Relaxed crystal structures

ZrO (Fm-3m), relaxed in r2SCAN:
{"group": "Fm-3m", "cell": {"a": 4.575}, "sites": [["Zr", "4a", 0, 0, 0], ["O", "4b", 0.5, 0.5, 0.5]]}
